Relaxed surfaces of Cd2AlZnSi2SeAs5 (P1)

Miller indices refer to the conventional cell with roughly a = 7.0 Å, b = 7.0 Å, c = 6.6 Å, alpha = 90.0°, beta = 90.1°, gamma = 120.0°. A slab's termination, or an adsorbate's site, needn't be the most stable one. Unless it was free, the lattice is the bulk crystal's, which may come from another functional.

A (100) slab (2 Al, 10 As, 4 Cd, 2 Se, 4 Si and 2 Zn atoms), relaxed in r2SCAN with the first 8 atoms held:
24
Lattice="6.6276 0 0 0.0079 7.0543 0 0 0 24.4624" pbc="T T F"
As 2.412 4.666 11.047
Zn 3.332 2.41 11.106
As 5.759 2.355 11.06
Al 6.598 4.647 11.197
Cd 6.525 1.154 13.265
Se 2.628 1.373 13.344
Cd 3.291 5.737 13.278
As 5.911 5.661 13.313
As 6.082 1.925 6.99
Se 2.705 4.993 7.191
Cd 3.644 2.487 7.648
Cd 0.149 4.32 7.678
Si 6.516 1.166 9.154
Si 3.198 5.914 9.243
As 2.283 1.029 9.366
As 5.616 6.012 9.358
Si 6.532 4.667 15.345
Si 3.164 2.368 15.391
As 5.586 2.476 15.419
As 2.296 4.548 15.42
Al 0.172 0.791 16.682
Zn 3.51 6.178 16.742
As 2.455 1.232 17.283
As 5.813 5.748 17.291

A (1-10) slab (2 Al, 10 As, 4 Cd, 2 Se, 4 Si and 2 Zn atoms), relaxed in r2SCAN with the first 8 atoms held:
24
Lattice="6.6276 0 0 0.0077 7.0339 0 0 0 24.5772" pbc="T T F"
As 5.911 1.045 11.18
Cd 3.291 1.114 11.229
As 2.305 5.699 11.293
Si 6.542 5.835 11.295
As 5.767 4.88 13.283
Cd 6.533 2.371 13.357
Zn 3.34 4.869 13.353
Se 2.635 2.413 13.585
As 5.873 1.571 6.901
Se 2.71 5.841 7.447
Cd 0.063 6.327 7.718
Zn 3.727 1.095 7.755
Al 6.55 2.306 9.098
As 2.382 2.507 9.197
Si 3.2 4.679 9.358
As 5.625 4.613 9.473
As 2.406 6.077 15.256
Al 6.603 5.864 15.364
Si 3.143 1.223 15.491
As 5.565 1.103 15.617
Si 0.11 2.704 16.786
Cd 3.487 4.455 16.957
As 2.259 2.179 17.448
As 6.014 4.72 17.505

A (010) slab (2 Al, 10 As, 4 Cd, 2 Se, 4 Si and 2 Zn atoms), relaxed in r2SCAN with the first 8 atoms held:
24
Lattice="6.6276 0 0 0.0002 7.0155 0 0 0 24.8792" pbc="T T F"
As 5.751 1 11.306
Zn 3.324 1.066 11.281
Si 6.527 5.815 11.462
As 2.29 5.881 11.581
Se 2.62 2.485 13.299
Cd 6.518 2.308 13.448
Si 3.19 4.736 13.42
As 5.601 4.816 13.413
As 5.644 1.476 7.108
Se 2.739 5.98 7.061
Si 3.574 0.894 7.817
Cd 0.158 6.244 7.772
As 2.363 2.177 9.235
Al 6.511 2.189 9.317
Cd 3.316 4.627 9.5
As 5.935 4.57 9.55
As 2.422 5.623 15.404
Al 6.6 5.724 15.556
As 5.876 1.053 15.664
Cd 3.246 1.082 15.807
Si 0.289 2.599 17.022
Zn 3.463 4.085 17
As 5.788 4.521 17.521
As 2.298 2.214 17.953

A (1-20) slab (3 Al, 15 As, 6 Cd, 3 Se, 6 Si and 3 Zn atoms), relaxed in r2SCAN with the first 12 atoms held:
36
Lattice="6.6276 0 0 0.0074 12.1501 0 0 0 22.8424" pbc="T T F"
As 2.305 3.931 10.717
Cd 6.533 0.016 10.834
Si 6.542 4.048 10.787
Al 6.606 8.159 10.793
As 2.419 8.309 10.812
Se 2.643 12.088 11.052
As 5.918 6.046 11.813
Cd 3.299 6.082 11.89
As 5.767 2.224 12.028
Zn 3.34 2.179 12.083
As 5.624 10.016 12.125
Si 3.213 10.082 12.079
As 2.419 9.979 6.895
As 2.561 2.269 7.051
Se 2.823 5.984 7.405
Si 0.403 10.146 7.803
Al 0.363 1.977 7.879
Cd 0.269 6.148 7.881
As 5.844 12.067 8.214
Cd 3.155 12.12 8.28
Si 3.176 3.977 8.517
Zn 3.22 8.32 8.507
As 5.727 8.364 8.479
As 5.64 3.919 8.577
As 2.331 10.033 14.249
Al 6.514 2.102 14.379
As 2.378 2.248 14.364
Cd 6.4 6.213 14.44
Si 6.513 10.14 14.383
Se 2.593 6.018 14.614
Cd 3.645 0.048 15.023
Si 3.657 4.032 14.954
Zn 3.763 8.205 15.027
As 6.153 12.134 15.569
As 5.715 3.985 15.78
As 5.968 8.388 15.826
